Relaxed point defects in GaAlN2 (Pna21)

Each is one defect in a periodic cell, named by the atoms that it adds and removes. Nearby atoms may have rearranged, and its site needn't be the most stable one. Unless it was free, the lattice is the bulk crystal's, which may come from another functional.

Ga in place of one N atom (Al16Ga17N31, charge -4), loosely relaxed in r2SCAN:
64
Lattice="-5.4444 -6.2825 5.0919 5.4444 -6.2825 5.0919 -5.4444 6.2825 5.0919" pbc="T T T"
Ga -0.477 -0.824 2.536
N -3.146 -2.308 4.257
N -0.398 -3.87 4.427
N -3.214 0.754 4.379
N -0.453 -0.871 4.466
Al -4.955 -2.347 4.851
Ga -2.284 -3.886 5.048
Al -2.285 -0.776 4.989
Ga 0.451 -5.478 5.113
Ga -4.993 -5.433 5.14
Ga 3.196 -3.945 5.087
Al 0.459 -2.362 5.104
Ga -5.005 0.727 5.122
Al -5.013 3.928 5.084
Ga -2.348 2.305 5.154
N -2.078 -0.333 6.715
N -2.085 -4.206 6.914
N -2.406 -7.034 6.998
N 3.18 -6.946 6.98
N 3.175 -3.991 7.048
N 0.508 -2.405 6.964
N -5.051 3.882 6.963
N -4.997 -5.545 7.091
N 0.498 -5.452 7.052
Ga -4.662 -2.386 7.085
N -4.976 0.934 7.057
N -2.33 2.373 7.085
Ga 2.218 -8.64 7.336
Ga -0.542 -7.024 7.561
Al -3.213 -5.455 7.631
Al 2.247 -5.498 7.621
Al -0.442 -3.892 7.648
Al -3.197 0.774 7.603
Ga -3.232 -8.624 7.659
Al -5.946 -4.054 7.749
Ga -0.534 -0.864 7.687
Ga -5.941 -0.696 7.709
Al -5.904 2.384 7.65
Ga -2.563 -2.318 7.864
N -0.471 -10.2 9.438
N -0.541 -7.082 9.505
N -3.17 -5.541 9.526
N -0.402 -3.923 9.548
N -3.154 0.716 9.508
N -8.626 0.765 9.526
N -3.204 -8.608 9.615
N -8.66 -2.317 9.603
N -5.974 -3.998 9.652
N -6.011 -0.75 9.729
N -0.425 -0.771 9.674
Al -5.081 -2.377 10.109
Al -2.28 -7.068 10.187
Ga -2.241 -3.976 10.222
N -3.243 -2.372 10.207
Al -7.789 -0.752 10.225
Al -2.251 -0.813 10.18
Ga -5.016 -5.56 10.253
N -2.351 -6.993 12.068
N -5.181 -2.389 12.078
N -4.94 -5.464 12.178
N -2.205 -4.039 12.175
Ga -3.13 -8.633 12.726
Al -5.963 -3.969 12.665
Al -3.194 -5.489 12.752

Ga in place of one N atom (Al16Ga17N31, charge +3, atomic moments summing to 0.7 μB), loosely relaxed in r2SCAN:
64
Lattice="-5.4444 -6.2825 5.0919 5.4444 -6.2825 5.0919 -5.4444 6.2825 5.0919" pbc="T T T"
Ga -0.428 -0.796 2.566
N -3.127 -2.32 4.419
N -0.417 -3.894 4.451
N -0.465 -0.822 4.514
N -3.138 0.739 4.454
Ga -4.986 -5.494 5.105
Ga 0.493 -5.453 5.132
Ga -2.246 -3.935 5.104
Ga 3.182 -3.92 5.104
Al 0.451 -2.359 5.111
Al -2.249 -0.786 5.089
Ga -4.957 0.796 5.122
Ga -2.308 2.363 5.118
Al -5 3.924 5.108
Ga -5.097 -2.05 6.379
N -2.349 -7.043 7.033
N 3.195 -6.979 6.962
N 0.421 -2.402 6.996
N -2.297 -0.76 6.99
N -5.02 3.888 6.996
N -4.957 -5.433 7.072
N 0.505 -5.449 7.088
N -2.191 -4.004 7.067
N 3.2 -3.948 7.074
N -4.982 0.792 7.094
N -2.312 2.299 7.055
N 0.431 -8.686 7.165
Ga 2.481 -8.626 7.518
Ga -0.537 -6.958 7.53
Ga -3.209 -8.66 7.689
Al -3.176 -5.486 7.67
Al 2.277 -5.504 7.664
Al -0.411 -3.923 7.667
Ga -2.986 -2.402 7.717
Ga -0.437 -0.808 7.657
Al -3.192 0.758 7.67
Al -5.878 2.367 7.662
Al -6.013 -4.119 7.8
Ga -6.145 -0.561 7.884
Al 0.534 -8.687 9.105
N -0.437 -10.196 9.49
N -3.122 -5.55 9.543
N -0.41 -3.909 9.55
N -3.142 0.754 9.548
N -3.198 -8.609 9.635
N -5.863 -3.884 9.615
N -8.656 -2.318 9.622
N -0.471 -0.823 9.608
N -8.6 0.759 9.555
N -0.421 -7.195 9.729
N -3.207 -2.326 9.651
N -5.95 -0.805 9.766
Al -2.291 -7.087 10.228
Ga -4.949 -5.537 10.202
Ga -2.234 -3.968 10.19
Al -7.785 -0.786 10.245
Al -2.249 -0.758 10.176
Al -4.992 -2.353 10.255
N -2.398 -6.995 12.114
N -4.983 -5.484 12.138
N -2.212 -4.002 12.136
Al -6.003 -4.061 12.652
Ga -3.212 -8.632 12.765
Al -3.229 -5.461 12.762

Ga in place of one N atom (Al16Ga17N31, charge +1, atomic moments summing to 0.6 μB), loosely relaxed in r2SCAN:
64
Lattice="-5.4444 -6.2825 5.0919 5.4444 -6.2825 5.0919 -5.4444 6.2825 5.0919" pbc="T T T"
Ga -0.442 -0.793 2.563
N -3.094 -2.317 4.377
N -3.164 -5.506 4.466
N -0.41 -3.885 4.453
N -0.459 -0.821 4.509
N -3.145 0.728 4.459
Ga -4.997 -5.485 5.113
Ga 0.48 -5.462 5.133
Ga -2.244 -3.917 5.117
Ga 3.18 -3.932 5.106
Al 0.455 -2.355 5.115
Al -2.245 -0.79 5.103
Ga -4.968 0.765 5.147
Ga -2.311 2.362 5.102
Al -4.995 3.921 5.109
Ga -5.035 -2.222 6.633
N -2.361 -7.033 7.028
N 3.187 -6.985 6.953
N 0.43 -2.398 6.997
N -2.195 -0.697 6.992
N -2.314 2.318 7.036
N -5.026 3.895 6.996
N 0.493 -5.472 7.089
N -4.978 -5.441 7.081
N -2.147 -4.013 7.071
N 3.113 -3.998 7.071
N -4.982 0.829 7.101
N 0.425 -8.685 7.17
Ga 2.429 -8.629 7.513
Ga -0.539 -6.986 7.58
Ga -3.211 -8.649 7.682
Al -3.178 -5.465 7.66
Al 2.248 -5.535 7.669
Al -6.061 -4.069 7.736
Al -0.393 -3.932 7.669
Ga -2.98 -2.353 7.66
Ga -0.394 -0.776 7.656
Al -3.188 0.76 7.655
Al -5.88 2.366 7.662
Ga -6.108 -0.655 7.843
Al 0.517 -8.721 9.29
N -0.484 -10.267 9.414
N -3.12 -5.545 9.531
N -3.154 0.745 9.537
N -3.195 -8.607 9.634
N -5.874 -3.883 9.588
N -0.394 -3.913 9.552
N -8.653 -2.308 9.615
N -0.46 -0.829 9.611
N -0.452 -7.162 9.671
N -3.191 -2.323 9.659
N -5.965 -0.785 9.783
Al -2.278 -7.082 10.24
Ga -4.948 -5.521 10.181
Ga -2.229 -3.957 10.179
Al -4.996 -2.339 10.228
Al -7.779 -0.769 10.241
Al -2.249 -0.762 10.167
N -2.43 -6.968 12.113
N -4.958 -5.448 12.112
N -2.207 -3.991 12.127
Al -5.994 -4.037 12.632
Ga -3.195 -8.625 12.749
Al -3.218 -5.442 12.758

Ga in place of one N atom (Al16Ga17N31, charge +5, atomic moments summing to 0.6 μB), loosely relaxed in r2SCAN:
64
Lattice="-5.4444 -6.2825 5.0919 5.4444 -6.2825 5.0919 -5.4444 6.2825 5.0919" pbc="T T T"
Ga -0.431 -0.819 2.566
N -0.423 -3.901 4.445
N -3.101 -2.319 4.426
N -3.15 0.754 4.44
N -0.478 -0.806 4.518
Ga 3.049 -3.986 4.971
Ga -4.986 -5.496 5.109
Ga 0.455 -5.458 5.141
Ga -2.255 -3.929 5.083
Al 0.415 -2.353 5.105
Al -2.266 -0.784 5.084
Ga -4.986 0.782 5.106
Al -5.027 3.928 5.103
Ga -2.335 2.366 5.153
Ga -6.287 -2.372 6.152
N -2.347 -7.02 7.023
N 3.188 -6.979 6.966
N -2.252 -3.958 7.049
N 3.271 -3.868 7.017
N 0.41 -2.391 6.992
N -2.316 -0.756 6.979
N -5.025 3.889 6.985
N -4.963 -5.454 7.061
N 0.487 -5.436 7.081
N -4.965 0.818 7.061
N -2.283 2.309 7.096
N 0.447 -8.672 7.188
Ga 2.48 -8.639 7.544
Ga -0.543 -6.969 7.541
Al -3.195 -5.464 7.646
Al -3.189 0.76 7.639
Ga -3.219 -8.641 7.651
Al 2.255 -5.522 7.656
Al -0.443 -3.914 7.659
Ga -0.453 -0.797 7.667
Al -5.872 2.378 7.654
Ga -2.926 -2.352 7.757
Al -6.022 -4.271 7.91
Ga -5.989 -0.494 7.892
Al 0.585 -8.612 9.183
N -3.189 -5.487 9.524
N -0.428 -3.91 9.537
N -8.597 0.748 9.534
N -3.193 0.705 9.521
N -0.457 -10.108 9.598
N -3.228 -8.599 9.613
N -8.673 -2.319 9.633
N -3.222 -2.319 9.649
N -0.487 -0.804 9.608
N -0.51 -7.178 9.675
N -5.89 -3.887 9.67
N -5.947 -0.828 9.733
Al -2.382 -7.008 10.083
Ga -4.982 -5.536 10.247
Ga -2.24 -3.951 10.186
Al -7.787 -0.789 10.234
Al -2.257 -0.764 10.189
Al -4.991 -2.361 10.279
N -2.229 -7.13 12.037
N -2.202 -4.012 12.124
N -4.953 -5.488 12.182
Al -5.959 -4.015 12.674
Ga -3.277 -8.639 12.813
Al -3.177 -5.479 12.75

Ga in place of one N atom (Al16Ga17N31, charge -1, atomic moments summing to 0.6 μB), loosely relaxed in r2SCAN:
64
Lattice="-5.4444 -6.2825 5.0919 5.4444 -6.2825 5.0919 -5.4444 6.2825 5.0919" pbc="T T T"
Ga -0.62 -0.977 2.641
N -0.41 -3.908 4.444
N -3.141 0.744 4.433
N -3.227 -2.352 4.533
N -0.542 -0.903 4.625
Ga -4.993 -5.51 4.808
Ga 0.477 -5.494 5.122
Ga -2.261 -3.956 5.095
Ga 3.208 -3.917 5.086
Al -5.016 -2.39 5.097
Al 0.46 -2.385 5.107
Al -2.324 -0.807 5.124
Ga -4.977 0.782 5.103
Ga -2.315 2.368 5.125
Al -5.012 3.962 5.099
N 3.021 -7.116 6.971
N -2.222 -7.019 6.999
Ga -4.937 -5.51 7.02
N 0.474 -2.388 6.971
N -5.044 -2.3 6.988
N -2.362 -0.739 6.986
N -5.034 3.794 6.979
N 0.51 -5.454 7.076
N -2.1 -3.887 7.055
N 3.17 -3.919 7.066
N -4.964 0.824 7.061
N -2.294 2.325 7.056
Ga -0.497 -0.802 7.524
Ga -3.208 -8.599 7.637
Al 2.312 -5.51 7.634
Ga -3.198 -2.378 7.636
Ga 2.207 -8.695 7.667
Ga -0.401 -7.083 7.656
Al -0.354 -3.891 7.654
Ga -5.913 -0.727 7.665
Al -3.188 0.794 7.659
Al -5.897 2.318 7.658
Al -2.878 -5.42 7.777
Al -5.987 -3.699 7.764
N -0.467 -10.117 9.4
N -8.517 0.749 9.391
N -0.39 -3.888 9.534
N -0.536 -0.891 9.45
N -3.139 0.755 9.549
N -3.205 -8.586 9.596
N -0.457 -7.11 9.607
N -3.042 -5.522 9.641
N -5.925 -3.82 9.621
N -8.658 -2.284 9.627
N -3.22 -2.328 9.59
N -5.919 -0.805 9.618
Ga -4.986 -5.509 10.029
Al -2.239 -7.097 10.206
Ga -2.219 -3.875 10.217
Al -4.989 -2.324 10.212
Al -2.268 -0.797 10.172
Al -7.723 -0.746 10.192
N -2.278 -7.049 12.071
N -4.976 -5.462 12.072
N -2.229 -3.952 12.149
N -5.031 -2.402 12.067
Al -3.168 -5.499 12.627
Al -5.931 -3.927 12.635
Ga -3.197 -8.598 12.759

Ga in place of one N atom (Al16Ga17N31, charge -3, atomic moments summing to 0.6 μB), loosely relaxed in r2SCAN:
64
Lattice="-5.4444 -6.2825 5.0919 5.4444 -6.2825 5.0919 -5.4444 6.2825 5.0919" pbc="T T T"
Ga -0.48 -0.835 2.567
N -3.147 -2.314 4.317
N -0.409 -3.865 4.433
N -3.189 0.73 4.431
N -0.469 -0.859 4.507
Al -4.981 -2.347 4.839
Ga 0.458 -5.465 5.121
Ga -5.006 -5.438 5.127
Ga -2.28 -3.901 5.072
Ga 3.203 -3.93 5.098
Al 0.458 -2.361 5.114
Al -2.288 -0.798 5.068
Ga -5.007 0.724 5.126
Ga -2.336 2.327 5.138
Al -5.011 3.928 5.087
N -2.132 -0.522 6.881
N -2.39 -7.049 6.99
N 3.162 -6.984 7
N -2.096 -4.173 6.953
N 0.489 -2.395 6.983
N -5.047 3.889 6.97
N -5 -5.568 7.082
N 0.501 -5.456 7.061
N 3.143 -4.018 7.059
Ga -4.771 -2.374 7.065
N -4.969 0.945 7.063
N -2.309 2.349 7.07
Ga 2.236 -8.639 7.449
Ga -0.523 -7.04 7.531
Al -3.205 -5.476 7.629
Al -3.192 0.777 7.631
Ga -3.224 -8.638 7.659
Al 2.239 -5.519 7.656
Al -5.98 -4.094 7.749
Al -0.429 -3.909 7.656
Ga -0.437 -0.8 7.671
Ga -5.959 -0.66 7.716
Al -5.905 2.393 7.652
Ga -2.708 -2.339 7.814
N -0.472 -10.205 9.407
N -0.537 -7.076 9.472
N -3.161 -5.532 9.521
N -0.397 -3.917 9.549
N -3.152 0.738 9.527
N -8.632 0.764 9.527
N -3.205 -8.603 9.618
N -5.96 -3.995 9.647
N -8.659 -2.315 9.599
N -0.457 -0.792 9.639
N -6.003 -0.733 9.725
N -3.169 -2.328 9.927
Al -5.038 -2.361 10.026
Al -2.27 -7.064 10.179
Ga -4.989 -5.545 10.229
Ga -2.234 -3.958 10.209
Al -7.781 -0.756 10.217
Al -2.252 -0.767 10.221
N -5.096 -2.389 12.017
N -2.365 -6.975 12.062
N -4.94 -5.447 12.157
N -2.222 -4 12.16
Al -5.941 -3.942 12.636
Ga -3.124 -8.632 12.721
Al -3.194 -5.473 12.747

Al in place of one N atom (Al17Ga16N31, charge +2), loosely relaxed in r2SCAN:
64
Lattice="-5.4444 -6.2825 5.0919 5.4444 -6.2825 5.0919 -5.4444 6.2825 5.0919" pbc="T T T"
Ga -0.419 -0.768 2.539
N -0.404 -3.927 4.417
N -3.11 -2.319 4.423
N -3.102 0.74 4.429
N -0.437 -0.828 4.484
Ga -4.932 0.869 5.007
Ga -5.002 -5.48 5.123
Ga 0.492 -5.472 5.122
Ga -2.239 -3.943 5.103
Ga 3.191 -3.93 5.112
Al 0.451 -2.375 5.078
Al -2.202 -0.787 5.077
Ga -2.267 2.368 5.093
Al -5.005 3.929 5.113
Al -4.899 -1.27 6.45
N 3.203 -7.001 6.94
N 0.38 -2.419 6.962
N -2.241 -0.747 6.973
N -4.926 0.63 7.022
N -2.302 2.309 7.038
N -5.031 3.842 6.997
N -2.382 -7.047 7.091
N -4.973 -5.372 7.081
N 0.528 -5.447 7.105
N -2.183 -4.03 7.053
N 3.212 -3.949 7.065
N 0.448 -8.696 7.213
Ga -0.518 -6.991 7.43
Ga 2.491 -8.641 7.551
Al 2.329 -5.504 7.638
Al -0.437 -3.929 7.643
Ga -3.132 -2.439 7.61
Ga -0.425 -0.8 7.646
Al -5.861 2.241 7.624
Ga -3.222 -8.68 7.702
Al -3.192 -5.471 7.687
Al -5.917 -3.841 7.709
Al -3.14 0.75 7.659
Ga -6.401 -1.089 8.089
Al 0.517 -8.719 9.238
N -0.464 -10.235 9.462
N -0.425 -3.879 9.527
N -3.144 0.743 9.537
N -3.19 -8.62 9.639
N -3.111 -5.554 9.552
N -5.841 -3.871 9.599
N -8.659 -2.318 9.615
N -3.208 -2.332 9.633
N -0.46 -0.824 9.607
N -8.616 0.762 9.563
N -0.389 -7.193 9.826
N -5.999 -0.817 9.955
Ga -4.95 -5.524 10.181
Ga -2.253 -3.955 10.185
Al -2.25 -0.785 10.151
Al -2.288 -7.094 10.26
Al -4.967 -2.372 10.295
Al -7.849 -0.769 10.319
N -2.519 -7.011 12.125
N -4.988 -5.462 12.12
N -2.203 -4.026 12.13
Ga -3.28 -8.68 12.732
Al -5.996 -4.052 12.668
Al -3.243 -5.464 12.764

Al in place of one N atom (Al17Ga16N31, charge +4), loosely relaxed in r2SCAN:
64
Lattice="-5.4444 -6.2825 5.0919 5.4444 -6.2825 5.0919 -5.4444 6.2825 5.0919" pbc="T T T"
Ga -0.532 -0.821 2.512
N -3.187 0.752 4.421
N -0.459 -3.877 4.454
N -3.27 -2.288 4.513
N -0.513 -0.788 4.454
N -3.236 -5.529 4.613
Ga -5.183 -5.505 4.896
Ga -2.275 -3.853 5.041
Al 0.417 -2.318 5.033
Al -5.073 3.885 5.047
Ga 0.422 -5.498 5.065
Ga 3.093 -3.929 5.067
Al -5.071 -2.316 5.051
Al -2.309 -0.765 5.076
Ga -4.955 0.788 5.128
Ga -2.298 2.34 5.088
Al -3.516 -5.492 6.849
N -5.056 -2.391 6.943
N 0.435 -2.305 6.917
N -5.057 3.888 6.942
N 3.097 -7.016 6.957
N -2.328 -6.95 7.021
N 3.139 -3.97 7.026
N -2.344 -0.767 6.96
N -4.994 0.828 7.049
N -2.278 2.335 7.035
N 0.394 -5.459 7.062
N -2.274 -4.06 7.093
Ga -0.375 -7.205 7.465
Al -0.384 -3.791 7.472
Ga -3.221 -8.636 7.639
Al 2.229 -5.493 7.636
Al -6.021 -3.812 7.643
Ga -3.219 -2.364 7.639
Ga -0.522 -0.765 7.587
Al -3.197 0.787 7.625
Ga 2.254 -8.628 7.662
Ga -5.921 -0.767 7.658
Al -5.911 2.354 7.657
Al -1.677 -5.503 8.523
N -0.575 -3.999 9.411
N -0.508 -10.132 9.501
N -0.631 -6.998 9.493
N -5.9 -3.911 9.487
N -3.202 0.749 9.512
N -3.253 -8.605 9.583
N -3.136 -5.535 9.617
N -8.716 -2.347 9.608
N -3.251 -2.316 9.582
N -0.565 -0.866 9.558
N -5.964 -0.834 9.616
Al -5.024 -2.38 10.128
Ga -5.002 -5.496 10.164
Al -7.74 -0.849 10.154
Al -2.353 -0.781 10.158
Al -2.395 -7.144 10.319
Ga -2.388 -3.842 10.331
N -4.997 -2.47 12.016
N -2.324 -7.031 12.169
N -4.991 -5.46 12.152
N -2.268 -3.963 12.238
Al -5.943 -3.942 12.692
Ga -3.215 -8.639 12.755
Al -3.223 -5.497 12.776

Al in place of one N atom (Al17Ga16N31, charge +6), loosely relaxed in r2SCAN:
64
Lattice="-5.4444 -6.2825 5.0919 5.4444 -6.2825 5.0919 -5.4444 6.2825 5.0919" pbc="T T T"
Ga -0.707 -1.087 2.648
N -0.42 -3.879 4.436
N -3.197 0.754 4.422
N -3.291 -2.261 4.502
N -0.528 -0.807 4.509
N -3.214 -5.527 4.643
Ga -2.214 -3.743 4.95
Ga 0.444 -5.502 5.077
Ga 3.102 -3.934 5.071
Al -5.084 -2.312 5.058
Al 0.446 -2.338 5.06
Al -2.347 -0.746 5.104
Ga -4.968 0.785 5.12
Ga -2.332 2.321 5.113
Al -5.08 3.877 5.053
Al -3.173 -5.455 6.504
N -5.05 -2.405 6.949
N 0.422 -2.322 6.926
N -2.319 -6.963 7.011
N 3.079 -7.022 6.962
N 3.124 -3.961 7.028
N -2.368 -0.77 6.973
N -4.985 0.819 7.037
N -2.306 2.346 7.043
N -5.057 3.89 6.951
N 0.414 -5.457 7.055
N -2.251 -4.021 7.083
Ga -0.349 -7.168 7.498
Al -0.367 -3.821 7.506
Al 2.232 -5.487 7.645
Ga -0.567 -0.826 7.562
Al -3.201 0.791 7.638
Al -5.885 2.321 7.648
Ga -3.227 -8.627 7.665
Ga 2.194 -8.634 7.657
Ga -3.227 -2.363 7.662
Ga -5.895 -0.743 7.657
Al -6.152 -3.605 7.754
Al -1.765 -5.512 8.571
N -0.588 -4.005 9.425
N -0.514 -10.11 9.491
N -0.641 -6.996 9.5
N -5.908 -3.909 9.533
N -3.19 0.753 9.519
N -3.241 -8.601 9.596
N -8.732 -2.373 9.603
N -3.239 -2.312 9.595
N -0.561 -0.883 9.561
N -5.932 -0.838 9.604
N -3.143 -5.535 9.748
Al -5.001 -2.369 10.147
Al -7.694 -0.939 10.094
Ga -5.007 -5.498 10.179
Al -2.343 -0.77 10.16
Al -2.378 -7.163 10.353
Ga -2.374 -3.821 10.353
N -5.022 -2.453 12.017
N -2.309 -7.053 12.204
N -5.01 -5.462 12.262
N -2.257 -3.938 12.267
Al -3.179 -5.495 12.685
Al -5.986 -3.89 12.67
Ga -3.256 -8.637 12.758
Ga -5.169 -5.507 14.644

Al in place of one N atom (Al17Ga16N31, charge -2), loosely relaxed in r2SCAN:
64
Lattice="-5.4444 -6.2825 5.0919 5.4444 -6.2825 5.0919 -5.4444 6.2825 5.0919" pbc="T T T"
Ga -0.473 -0.838 2.582
N -3.134 -2.32 4.328
N -3.172 -5.497 4.463
N -0.412 -3.862 4.453
N -0.477 -0.856 4.533
N -3.17 0.703 4.467
Al -5 -2.348 4.689
Ga 0.484 -5.453 5.117
Ga -5.007 -5.434 5.127
Ga -2.268 -3.887 5.111
Ga 3.22 -3.93 5.11
Al 0.461 -2.359 5.137
Al -2.286 -0.827 5.121
Ga -5.006 0.715 5.134
Ga -2.335 2.333 5.131
Al -4.992 3.928 5.102
Al -4.985 -2.349 6.942
N -2.392 -7.033 6.986
N 3.167 -7.005 6.985
N 0.464 -2.394 7.017
N -2.144 -0.683 7
N -5.033 3.898 6.984
N -4.994 -5.563 7.086
N 0.507 -5.471 7.051
N -2.104 -4.037 7.059
N 3.103 -4.049 7.072
N -4.957 0.963 7.072
N -2.305 2.327 7.058
Ga 2.272 -8.642 7.483
Ga -0.523 -7.04 7.485
Al -3.195 -5.46 7.644
Al -3.181 0.756 7.646
Ga -3.213 -8.641 7.67
Al 2.233 -5.556 7.677
Al -0.37 -3.95 7.663
Ga -0.371 -0.756 7.671
Al -5.896 2.409 7.664
Al -6.024 -4.135 7.774
Ga -2.954 -2.357 7.76
Ga -6.005 -0.588 7.764
N -0.478 -10.233 9.357
N -0.545 -7.053 9.42
N -3.15 -5.528 9.525
N -0.384 -3.903 9.543
N -3.141 0.739 9.532
N -3.2 -8.606 9.633
N -8.647 -2.313 9.602
N -0.447 -0.809 9.623
N -5.945 -3.996 9.661
N -3.1 -2.326 9.756
N -5.99 -0.724 9.754
Al -5.01 -2.357 9.992
Al -2.259 -7.064 10.186
Ga -4.966 -5.549 10.218
Ga -2.213 -3.967 10.204
Al -7.78 -0.758 10.218
Al -2.232 -0.756 10.209
N -5.046 -2.39 11.995
N -2.404 -6.953 12.07
N -4.932 -5.438 12.141
N -2.215 -3.985 12.147
Al -5.937 -3.944 12.591
Ga -3.115 -8.636 12.729
Al -3.196 -5.446 12.761

Al in place of one N atom (Al17Ga16N31, charge -4), loosely relaxed in r2SCAN:
64
Lattice="-5.4444 -6.2825 5.0919 5.4444 -6.2825 5.0919 -5.4444 6.2825 5.0919" pbc="T T T"
Ga -0.478 -0.825 2.539
N -3.137 -2.307 4.241
N -0.399 -3.869 4.428
N -3.216 0.752 4.381
N -0.453 -0.872 4.469
Al -4.968 -2.35 4.78
Ga -2.286 -3.886 5.044
Al -2.286 -0.777 4.991
Ga 0.451 -5.477 5.112
Ga -4.995 -5.424 5.146
Ga 3.191 -3.945 5.086
Al 0.46 -2.363 5.104
Ga -5.007 0.719 5.129
Al -5.016 3.928 5.086
Ga -2.359 2.307 5.152
N -2.073 -0.337 6.722
N -2.083 -4.211 6.912
N -2.416 -7.033 6.996
N 3.182 -6.941 6.983
N 3.168 -3.991 7.046
N 0.509 -2.405 6.963
N -5.054 3.883 6.965
N -5 -5.545 7.095
N 0.498 -5.451 7.05
Al -4.59 -2.365 7.077
N -4.977 0.935 7.062
N -2.339 2.372 7.081
Ga 2.224 -8.639 7.326
Ga -0.55 -7.017 7.547
Al -3.217 -5.454 7.634
Al 2.245 -5.498 7.623
Al -3.199 0.77 7.606
Ga -3.235 -8.625 7.659
Al -0.438 -3.895 7.651
Ga -0.515 -0.852 7.688
Ga -5.944 -0.712 7.713
Al -5.904 2.384 7.652
Al -5.957 -4.055 7.759
Ga -2.512 -2.323 7.918
N -0.485 -10.212 9.422
N -0.552 -7.075 9.489
N -3.173 -5.54 9.527
N -3.157 0.716 9.509
N -8.629 0.766 9.525
N -3.205 -8.608 9.613
N -0.398 -3.928 9.553
N -8.665 -2.316 9.601
N -5.981 -3.999 9.663
N -0.423 -0.765 9.678
N -6.016 -0.749 9.74
Al -5.085 -2.378 10.113
Al -2.282 -7.068 10.185
Ga -5.016 -5.561 10.25
Ga -2.238 -3.983 10.227
N -3.242 -2.37 10.225
Al -7.797 -0.753 10.226
Al -2.248 -0.803 10.19
N -2.354 -6.993 12.066
N -5.183 -2.388 12.089
N -4.937 -5.463 12.174
N -2.203 -4.043 12.176
Ga -3.13 -8.633 12.724
Al -5.972 -3.974 12.651
Al -3.194 -5.489 12.752

Al in place of one N atom (Al17Ga16N31, charge +3, atomic moments summing to 0.6 μB), loosely relaxed in r2SCAN:
64
Lattice="-5.4444 -6.2825 5.0919 5.4444 -6.2825 5.0919 -5.4444 6.2825 5.0919" pbc="T T T"
Ga -0.478 -0.806 2.575
N -3.183 0.745 4.429
N -0.487 -3.889 4.468
N -3.272 -2.314 4.517
N -0.549 -0.837 4.532
Al -5.074 -2.314 5.042
Ga 0.408 -5.501 5.065
Ga -5.035 -5.412 5.053
Ga -2.329 -3.939 5.087
Ga 3.111 -3.93 5.052
Al 0.399 -2.341 5.051
Al -2.323 -0.792 5.102
Ga -4.944 0.802 5.147
Ga -2.29 2.35 5.069
Al -5.065 3.922 5.057
N -5.067 -2.357 6.938
N 0.446 -2.284 6.935
N -5.071 3.848 6.941
N 3.116 -7.02 6.982
N -2.354 -6.941 7.021
N 3.129 -3.974 7.017
N -2.338 -0.762 6.986
N -2.271 2.324 7.021
N 0.355 -5.461 7.087
N -2.29 -4.079 7.116
N -4.997 0.824 7.063
Ga -0.402 -7.252 7.418
Al -3.684 -5.546 7.394
Al -0.403 -3.751 7.456
Ga -3.238 -8.651 7.614
Al 2.225 -5.504 7.64
Al -6.002 -3.841 7.574
Ga -3.222 -2.361 7.626
Ga -0.503 -0.731 7.631
Al -3.199 0.785 7.636
Ga 2.273 -8.64 7.66
Ga -5.948 -0.764 7.654
Al -5.932 2.346 7.66
Al -1.541 -5.504 8.483
N -3.158 -5.535 9.45
N -0.557 -3.983 9.405
N -5.889 -3.917 9.442
N -0.508 -10.112 9.472
N -0.624 -6.988 9.472
N -8.631 0.748 9.509
N -3.209 0.75 9.526
N -3.275 -8.621 9.563
N -8.704 -2.333 9.604
N -3.241 -2.289 9.57
N -5.982 -0.839 9.621
N -0.515 -0.79 9.602
Al -5.022 -2.383 10.1
Al -2.403 -7.154 10.243
Ga -5.053 -5.521 10.154
Al -7.783 -0.781 10.166
Al -2.312 -0.76 10.179
Ga -2.382 -3.83 10.269
N -4.983 -2.489 11.99
N -2.327 -7.03 12.083
N -4.985 -5.454 12.1
N -2.269 -3.969 12.162
Ga -3.199 -8.624 12.747
Al -3.217 -5.497 12.719
Al -5.932 -3.956 12.687

Al in place of one N atom (Al17Ga16N31, charge +1, atomic moments summing to 0.5 μB), loosely relaxed in r2SCAN:
64
Lattice="-5.4444 -6.2825 5.0919 5.4444 -6.2825 5.0919 -5.4444 6.2825 5.0919" pbc="T T T"
Ga -0.421 -0.759 2.544
N -0.398 -3.927 4.423
N -3.098 -2.325 4.399
N -3.107 0.733 4.438
N -3.168 -5.516 4.471
N -0.435 -0.825 4.486
Ga -4.94 0.83 5.027
Ga -5.004 -5.484 5.119
Ga 0.488 -5.479 5.143
Ga -2.238 -3.931 5.114
Ga 3.185 -3.939 5.108
Al 0.454 -2.373 5.081
Al -2.208 -0.798 5.083
Ga -2.264 2.367 5.073
Al -4.998 3.921 5.114
Al -4.92 -1.476 6.469
N 3.205 -6.992 6.957
N 0.397 -2.416 6.967
N -2.209 -0.751 6.978
N -4.957 0.573 7.021
N -2.321 2.296 7.021
N -5.033 3.839 6.999
N -2.376 -7.041 7.081
N 0.528 -5.452 7.104
N -4.974 -5.364 7.072
N -2.176 -4.011 7.067
N 3.204 -3.952 7.062
N 0.435 -8.695 7.204
Ga 2.45 -8.638 7.538
Ga -0.52 -6.986 7.583
Al 2.325 -5.499 7.647
Al -0.424 -3.93 7.65
Al -5.891 -3.761 7.648
Ga -0.409 -0.791 7.644
Al -3.154 0.719 7.649
Al -5.864 2.239 7.631
Ga -3.216 -8.677 7.689
Al -3.191 -5.459 7.673
Ga -3.128 -2.412 7.695
Ga -6.358 -0.985 8.059
N -0.5 -10.294 9.409
Al 0.497 -8.766 9.354
N -3.122 -5.54 9.54
N -0.411 -3.89 9.538
N -3.155 0.73 9.532
N -3.192 -8.622 9.63
N -5.844 -3.851 9.572
N -8.656 -2.311 9.612
N -0.453 -0.833 9.608
N -0.445 -7.133 9.666
N -3.176 -2.332 9.717
N -5.998 -0.801 9.918
Al -2.296 -7.083 10.234
Ga -4.959 -5.5 10.161
Ga -2.239 -3.962 10.203
Al -2.239 -0.776 10.175
Al -4.973 -2.352 10.294
Al -7.828 -0.767 10.316
N -2.508 -6.994 12.107
N -4.981 -5.453 12.101
N -2.2 -4.026 12.144
Al -6 -4.042 12.638
Ga -3.252 -8.667 12.728
Al -3.245 -5.457 12.761
